Relaxed structures from a DFT study of the etch step (*O)3Ti(OH) + HCl(g) → (*O)3TiCl + H2O(g) (HCl replacing OH; Ti in place of the reacting Si atom) on α-cristobalite SiO2(101) with 4.9 single silanols per nm²

They can include metastable forms, forms that only their symmetry keeps from distorting, and reference structures, such as a clean host or a free molecule. Many lattices were held, and may come from another functional. Learned potentials proposed many of the starting structures, and made any amorphous part.

A slab (1 Cl, 15 H, 63 O, 31 Si and 1 Ti atoms), relaxed in r2SCAN+rVV10 with the first 40 atoms held:
111
Lattice="12.8567 0 0 -2.0524 12.6918 0 0 0 25" pbc="T T F"
H 7.08 2.814 6
H 3.353 5.987 6
H -0.375 9.16 6
H 8.755 12.333 6
H 1.73 0.184 6.474
H 10.859 3.357 6.474
H 7.132 6.53 6.474
H 3.405 9.703 6.474
O 5.86 1.102 7.332
O 2.133 4.275 7.332
O 11.262 7.448 7.332
O 7.535 10.621 7.332
Si 6.589 2.542 7.355
Si 2.862 5.715 7.355
Si -0.866 8.888 7.355
Si 8.264 12.061 7.355
Si 2.254 0.295 7.843
O 9.267 0.518 7.774
Si 11.383 3.467 7.843
O 5.539 3.691 7.774
Si 7.656 6.64 7.843
O 1.812 6.864 7.774
Si 3.929 9.813 7.843
O 10.941 10.037 7.774
O 0 2.816 7.898
O 9.129 5.989 7.898
O 5.402 9.162 7.898
O 1.675 12.335 7.898
Si 5.232 0.017 8.345
O 2.383 1.84 8.29
Si 1.505 3.19 8.345
O 11.512 5.013 8.29
Si 10.634 6.363 8.345
O 7.785 8.186 8.29
Si 6.907 9.536 8.345
O 4.058 11.358 8.29
O 7.806 2.577 8.414
O 4.078 5.75 8.414
O 0.351 8.923 8.414
O 9.481 12.096 8.414
Si 9.108 1.721 8.852
O 10.409 2.677 8.864
Si 5.378 4.891 8.853
O 6.679 5.848 8.864
Si 1.65 8.065 8.853
O 2.955 9.02 8.867
Si 10.778 11.238 8.852
O -0.773 12.19 8.866
O 5.24 0.633 9.839
O 1.544 3.859 9.811
O 10.673 7.02 9.815
O 6.896 10.155 9.84
O 5.195 4.29 10.343
O 1.441 7.494 10.349
O 10.556 10.669 10.347
O 8.941 1.156 10.36
Si 4.478 0.41 11.24
O 0.153 2.163 11.221
O 9.145 5.405 11.198
Si 9.982 6.791 11.248
O 1.678 11.666 11.227
Si 0.881 3.608 11.255
O 5.535 8.414 11.282
Si 6.261 9.858 11.292
O 3.437 1.619 11.499
O -0.17 4.788 11.583
O 8.994 8.02 11.577
O 5.191 11.02 11.69
Si 9.485 1.436 11.863
Si 5.677 4.455 11.882
Si 1.928 7.68 11.884
Si 11.057 10.862 11.875
O 10.938 0.786 12.102
O 7.168 3.871 12.105
O 3.394 7.046 12.086
O -0.349 10.186 12.069
O 9.619 3.013 12.177
O -1.615 12.425 12.249
Si 8.697 4.333 12.333
O 5.757 6.007 12.305
O 2.049 9.247 12.28
O 5.566 0.481 12.45
Si 12.489 1.129 12.363
O 2.04 3.666 12.388
O 11.131 6.767 12.386
Si 4.936 7.393 12.404
O 7.424 9.95 12.412
Si 1.179 10.604 12.356
Si 3.31 2.711 12.7
Si -0.402 5.905 12.738
O 4.646 3.614 12.805
O 0.87 6.9 12.83
Si 8.755 9.099 12.764
O 8.443 0.72 12.881
O 10.002 10.125 12.853
Ti 4.997 12.293 12.929
O -0.14 1.814 13.822
O 8.909 5.01 13.801
O 1.338 11.318 13.814
O 5.048 8.042 13.879
O 2.934 1.95 14.092
O -0.757 5.174 14.149
H 3.306 1.07 14.234
H 0.771 1.777 14.156
H 9.809 4.957 14.154
H 5.924 8.222 14.242
O 8.447 8.345 14.168
H -0.371 4.305 14.312
H 8.739 7.431 14.266
H 2.089 11.049 14.356
Cl 4.63 11.398 14.932

A slab (1 Cl, 15 H, 63 O, 31 Si and 1 Ti atoms), relaxed in r2SCAN+rVV10 with the first 40 atoms held:
111
Lattice="12.8567 0 0 -2.0524 12.6918 0 0 0 25" pbc="T T F"
H 7.08 2.814 6
H 3.353 5.987 6
H -0.375 9.16 6
H 8.755 12.333 6
H 1.73 0.184 6.474
H 10.859 3.357 6.474
H 7.132 6.53 6.474
H 3.405 9.703 6.474
O 5.86 1.102 7.332
O 2.133 4.275 7.332
O 11.262 7.448 7.332
O 7.535 10.621 7.332
Si 6.589 2.542 7.355
Si 2.862 5.715 7.355
Si -0.866 8.888 7.355
Si 8.264 12.061 7.355
Si 2.254 0.295 7.843
O 9.267 0.518 7.774
Si 11.383 3.467 7.843
O 5.539 3.691 7.774
Si 7.656 6.64 7.843
O 1.812 6.864 7.774
Si 3.929 9.813 7.843
O 10.941 10.037 7.774
O 0 2.816 7.898
O 9.129 5.989 7.898
O 5.402 9.162 7.898
O 1.675 12.335 7.898
Si 5.232 0.017 8.345
O 2.383 1.84 8.29
Si 1.505 3.19 8.345
O 11.512 5.013 8.29
Si 10.634 6.363 8.345
O 7.785 8.186 8.29
Si 6.907 9.536 8.345
O 4.058 11.358 8.29
O 7.806 2.577 8.414
O 4.078 5.75 8.414
O 0.351 8.923 8.414
O 9.481 12.096 8.414
Si 10.779 11.239 8.849
Si 9.108 1.72 8.852
O 10.409 2.676 8.864
Si 5.376 4.89 8.854
O 6.679 5.847 8.866
Si 1.65 8.066 8.852
O 2.956 9.02 8.867
O -0.771 12.191 8.865
O 5.252 0.633 9.84
O 1.554 3.863 9.808
O 10.644 7.011 9.824
O 6.918 10.145 9.842
O 5.174 4.294 10.341
O 10.561 10.67 10.342
O 8.942 1.138 10.355
O 1.439 7.507 10.353
Si 4.501 0.39 11.242
O 0.157 2.166 11.201
Si 0.892 3.607 11.25
O 1.722 11.636 11.216
O 9.158 5.405 11.263
Si 9.989 6.795 11.283
O 5.54 8.402 11.285
Si 6.293 9.832 11.291
O 3.448 1.582 11.518
O -0.153 4.786 11.585
O 9.009 8.026 11.638
O 5.207 10.994 11.667
Si 9.502 1.414 11.854
Si 5.677 4.429 11.877
Si 1.941 7.67 11.884
Si 11.084 10.875 11.859
O -0.326 10.18 12.036
O 10.958 0.766 12.079
O 7.164 3.826 12.05
O 3.41 7.034 12.059
O 9.618 2.989 12.167
O -1.571 12.439 12.221
Si 12.506 1.127 12.342
O 5.76 5.975 12.326
O 2.072 9.233 12.312
Si 1.196 10.591 12.348
O 5.599 0.45 12.449
O 2.053 3.646 12.38
Si 8.681 4.298 12.351
O 11.167 6.771 12.388
Si 4.954 7.366 12.399
O 7.433 9.929 12.427
Si 3.314 2.687 12.707
Si -0.382 5.896 12.749
O 4.653 3.585 12.806
O 0.897 6.887 12.837
Si 8.797 9.13 12.814
O 8.472 0.672 12.876
O 10.031 10.17 12.852
Ti 5.025 12.253 12.909
O -0.136 1.814 13.803
O 1.331 11.33 13.798
O 8.779 4.889 13.853
O 5.211 7.94 13.893
H 0.771 1.782 14.146
O 2.932 1.933 14.101
H 4.916 8.824 14.141
H 3.264 1.034 14.222
H 9.656 5.09 14.205
O -0.708 5.163 14.16
H -0.408 4.253 14.276
O 8.684 8.48 14.284
H 2.062 11.055 14.365
H 7.907 7.945 14.478
Cl 4.635 11.185 14.857

A slab (1 Cl, 15 H, 63 O, 31 Si and 1 Ti atoms), relaxed in r2SCAN+rVV10 with the first 40 atoms held:
111
Lattice="12.8567 0 0 -2.0524 12.6918 0 0 0 25" pbc="T T F"
H 7.08 2.814 6
H 3.353 5.987 6
H -0.375 9.16 6
H 8.755 12.333 6
H 1.73 0.184 6.474
H 10.859 3.357 6.474
H 7.132 6.53 6.474
H 3.405 9.703 6.474
O 5.86 1.102 7.332
O 2.133 4.275 7.332
O 11.262 7.448 7.332
O 7.535 10.621 7.332
Si 6.589 2.542 7.355
Si 2.862 5.715 7.355
Si -0.866 8.888 7.355
Si 8.264 12.061 7.355
Si 2.254 0.295 7.843
O 9.267 0.518 7.774
Si 11.383 3.467 7.843
O 5.539 3.691 7.774
Si 7.656 6.64 7.843
O 1.812 6.864 7.774
Si 3.929 9.813 7.843
O 10.941 10.037 7.774
O 0 2.816 7.898
O 9.129 5.989 7.898
O 5.402 9.162 7.898
O 1.675 12.335 7.898
Si 5.232 0.017 8.345
O 2.383 1.84 8.29
Si 1.505 3.19 8.345
O 11.512 5.013 8.29
Si 10.634 6.363 8.345
O 7.785 8.186 8.29
Si 6.907 9.536 8.345
O 4.058 11.358 8.29
O 7.806 2.577 8.414
O 4.078 5.75 8.414
O 0.351 8.923 8.414
O 9.481 12.096 8.414
Si 10.78 11.239 8.849
Si 9.108 1.72 8.853
O 10.409 2.676 8.864
Si 5.376 4.89 8.852
O 6.678 5.847 8.866
Si 1.648 8.065 8.85
O 2.956 9.017 8.869
O -0.771 12.192 8.865
O 5.256 0.643 9.834
O 1.561 3.865 9.806
O 10.657 7.01 9.823
O 6.899 10.138 9.849
O 5.173 4.288 10.338
O 1.425 7.495 10.344
O 10.572 10.673 10.345
O 8.943 1.145 10.357
Si 4.517 0.385 11.239
O 0.168 2.157 11.191
Si 0.901 3.599 11.247
O 9.161 5.402 11.248
O 1.762 11.62 11.211
Si 10 6.787 11.278
O 5.577 8.385 11.31
Si 6.304 9.832 11.318
O 3.443 1.561 11.517
O -0.149 4.772 11.585
O 9.025 8.02 11.633
O 5.221 10.98 11.729
Si 9.507 1.418 11.855
Si 5.679 4.412 11.871
Si 1.937 7.653 11.87
Si -1.752 10.878 11.86
O 7.17 3.822 12.044
O 3.404 6.996 12.025
O -0.303 10.192 12.035
O 10.964 0.769 12.072
O 9.63 2.995 12.17
O -1.562 12.441 12.229
Si 12.512 1.127 12.337
Si 8.686 4.299 12.34
O 5.748 5.955 12.338
O 2.081 9.211 12.297
Si 1.226 10.582 12.346
O 5.614 0.472 12.438
O 2.062 3.635 12.378
O 11.173 6.752 12.39
Si 4.94 7.35 12.379
O 7.471 9.926 12.427
Si 3.318 2.668 12.703
O 4.661 3.562 12.803
Si -0.375 5.879 12.75
O 0.905 6.871 12.838
Si 8.829 9.124 12.811
O 8.483 0.688 12.885
O 10.061 10.164 12.855
Ti 5.03 12.274 12.943
O -0.134 1.829 13.794
O 8.781 4.911 13.839
O 5.128 8.062 13.827
O 1.365 11.307 13.8
H 0.77 1.786 14.143
O 2.935 1.924 14.103
H 3.273 1.028 14.233
H -0.428 4.216 14.249
O -0.695 5.14 14.161
H 9.663 5.079 14.194
O 8.744 8.457 14.277
H 2.164 11.124 14.312
H 8.061 7.798 14.429
H 4.722 7.668 14.603
Cl 4.589 11.426 14.96

A slab (1 Cl, 15 H, 63 O, 31 Si and 1 Ti atoms), relaxed in r2SCAN+rVV10 with the first 40 atoms held:
111
Lattice="12.8567 0 0 -2.0524 12.6918 0 0 0 25" pbc="T T F"
H 7.08 2.814 6
H 3.353 5.987 6
H -0.375 9.16 6
H 8.755 12.333 6
H 1.73 0.184 6.474
H 10.859 3.357 6.474
H 7.132 6.53 6.474
H 3.405 9.703 6.474
O 5.86 1.102 7.332
O 2.133 4.275 7.332
O 11.262 7.448 7.332
O 7.535 10.621 7.332
Si 6.589 2.542 7.355
Si 2.862 5.715 7.355
Si -0.866 8.888 7.355
Si 8.264 12.061 7.355
Si 2.254 0.294 7.843
O 9.266 0.518 7.774
Si 11.383 3.467 7.843
O 5.539 3.691 7.774
Si 7.656 6.64 7.843
O 1.812 6.864 7.774
Si 3.929 9.813 7.843
O 10.942 10.037 7.774
O 0 2.816 7.898
O 9.129 5.989 7.898
O 5.402 9.162 7.898
O 1.675 12.335 7.898
Si 5.232 0.017 8.345
O 2.383 1.84 8.29
Si 1.505 3.19 8.345
O 11.512 5.013 8.29
Si 10.634 6.363 8.345
O 7.785 8.186 8.29
Si 6.907 9.536 8.345
O 4.058 11.358 8.29
O 7.806 2.577 8.414
O 4.078 5.75 8.414
O 0.351 8.923 8.414
O 9.48 12.096 8.414
Si 9.109 1.72 8.852
O 10.409 2.677 8.865
Si 5.378 4.891 8.854
O 6.679 5.849 8.865
Si 1.65 8.066 8.853
O 2.955 9.021 8.868
Si 10.778 11.238 8.852
O -0.773 12.191 8.867
O 5.244 0.633 9.84
O 1.543 3.859 9.811
O 10.67 7.022 9.815
O 6.896 10.158 9.839
O 5.198 4.291 10.344
O 10.553 10.665 10.344
O 8.945 1.149 10.357
O 1.443 7.497 10.35
Si 4.482 0.414 11.242
O 0.15 2.17 11.228
O 9.143 5.412 11.207
O 1.679 11.672 11.229
Si 0.882 3.614 11.257
Si 9.982 6.797 11.25
O 5.541 8.417 11.285
Si 6.262 9.864 11.292
O 3.442 1.626 11.498
O -0.164 4.798 11.584
O 8.997 8.028 11.582
O 5.191 11.023 11.691
Si 9.491 1.434 11.859
Si 5.682 4.457 11.883
Si 1.933 7.685 11.884
Si 11.061 10.863 11.869
O 10.941 0.783 12.106
O 7.171 3.871 12.111
O 3.398 7.05 12.086
O -0.346 10.183 12.058
O 9.623 3.013 12.161
O -1.607 12.427 12.234
Si 8.702 4.33 12.335
O 5.76 6.008 12.304
O 2.054 9.251 12.281
Si 12.494 1.127 12.364
O 2.042 3.671 12.388
O 11.134 6.776 12.386
Si 4.941 7.395 12.405
O 7.428 9.963 12.409
Si 1.18 10.606 12.353
O 5.569 0.484 12.453
Si 3.312 2.716 12.7
Si -0.4 5.915 12.738
O 4.649 3.618 12.807
O 0.874 6.907 12.832
Si 8.757 9.111 12.765
O 8.446 0.724 12.879
O 10.009 10.132 12.854
Ti 5.001 12.296 12.931
O -0.131 1.796 13.83
O 8.921 4.988 13.809
O 1.333 11.319 13.812
O 5.054 8.041 13.882
O 2.931 1.956 14.091
H 3.32 1.086 14.248
H 0.783 1.767 14.154
H 9.826 4.944 14.151
O -0.762 5.191 14.151
H 5.932 8.219 14.241
O 8.436 8.369 14.172
H 8.772 7.475 14.304
H -0.335 4.351 14.353
H 2.062 11.025 14.371
Cl 4.659 11.406 14.94

A slab (1 Cl, 15 H, 63 O, 31 Si and 1 Ti atoms), relaxed in r2SCAN+rVV10 with the first 40 atoms held:
111
Lattice="12.8567 0 0 -2.0524 12.6918 0 0 0 25" pbc="T T F"
H 7.08 2.814 6
H 3.353 5.987 6
H -0.375 9.16 6
H 8.755 12.333 6
H 1.73 0.184 6.474
H 10.859 3.357 6.474
H 7.132 6.53 6.474
H 3.405 9.703 6.474
O 5.86 1.102 7.332
O 2.133 4.275 7.332
O 11.262 7.448 7.332
O 7.535 10.621 7.332
Si 6.589 2.542 7.355
Si 2.862 5.715 7.355
Si -0.866 8.888 7.355
Si 8.264 12.061 7.355
Si 2.254 0.295 7.843
O 9.267 0.518 7.774
Si 11.383 3.467 7.843
O 5.539 3.691 7.774
Si 7.656 6.64 7.843
O 1.812 6.864 7.774
Si 3.929 9.813 7.843
O 10.941 10.037 7.774
O 0 2.816 7.898
O 9.129 5.989 7.898
O 5.402 9.162 7.898
O 1.675 12.335 7.898
Si 5.232 0.017 8.345
O 2.383 1.84 8.29
Si 1.505 3.19 8.345
O 11.512 5.013 8.29
Si 10.634 6.363 8.345
O 7.785 8.186 8.29
Si 6.907 9.536 8.345
O 4.058 11.358 8.29
O 7.806 2.577 8.414
O 4.078 5.75 8.414
O 0.351 8.923 8.414
O 9.481 12.096 8.414
Si 9.108 1.721 8.852
O 10.409 2.677 8.864
Si 5.378 4.891 8.854
O 6.679 5.849 8.865
Si 1.65 8.065 8.853
O 2.955 9.02 8.868
Si 10.778 11.238 8.852
O -0.772 12.19 8.866
O 5.24 0.631 9.84
O 1.543 3.858 9.811
O 10.673 7.021 9.815
O 6.897 10.155 9.84
O 5.196 4.291 10.343
O 1.44 7.495 10.349
O 10.552 10.67 10.346
O 8.944 1.156 10.359
Si 4.48 0.411 11.243
O 0.155 2.161 11.224
O 9.147 5.405 11.198
Si 9.982 6.791 11.248
O 1.678 11.668 11.232
Si 0.881 3.607 11.255
O 5.535 8.415 11.281
Si 6.261 9.859 11.293
O 3.44 1.621 11.501
O -0.172 4.786 11.583
O 8.993 8.019 11.577
O 5.192 11.02 11.69
Si 9.487 1.435 11.863
Si 5.679 4.456 11.882
Si 1.928 7.679 11.883
Si 11.057 10.861 11.873
O 10.939 0.785 12.105
O 7.17 3.871 12.107
O 3.394 7.046 12.084
O -0.349 10.181 12.06
O 9.62 3.013 12.176
O -1.614 12.422 12.249
Si 8.699 4.332 12.333
O 5.758 6.008 12.304
O 2.047 9.245 12.285
Si 12.492 1.126 12.366
O 2.04 3.668 12.387
O 11.132 6.768 12.386
Si 4.936 7.393 12.403
O 7.425 9.95 12.412
Si 1.177 10.602 12.357
O 5.568 0.482 12.452
Si 3.31 2.714 12.701
Si -0.403 5.904 12.737
O 4.647 3.616 12.806
O 0.871 6.896 12.829
Si 8.756 9.099 12.764
O 8.444 0.719 12.879
O 10.004 10.123 12.853
Ti 4.998 12.292 12.932
O -0.136 1.81 13.826
O 8.914 5.009 13.801
O 1.331 11.317 13.814
O 5.048 8.039 13.88
O 2.929 1.959 14.095
H 9.817 4.958 14.149
O -0.761 5.176 14.149
H 0.776 1.775 14.156
H 5.924 8.222 14.24
O 8.451 8.346 14.169
H 3.32 1.091 14.255
H -0.367 4.312 14.321
H 8.739 7.43 14.265
H 2.051 11.014 14.38
Cl 4.646 11.394 14.936
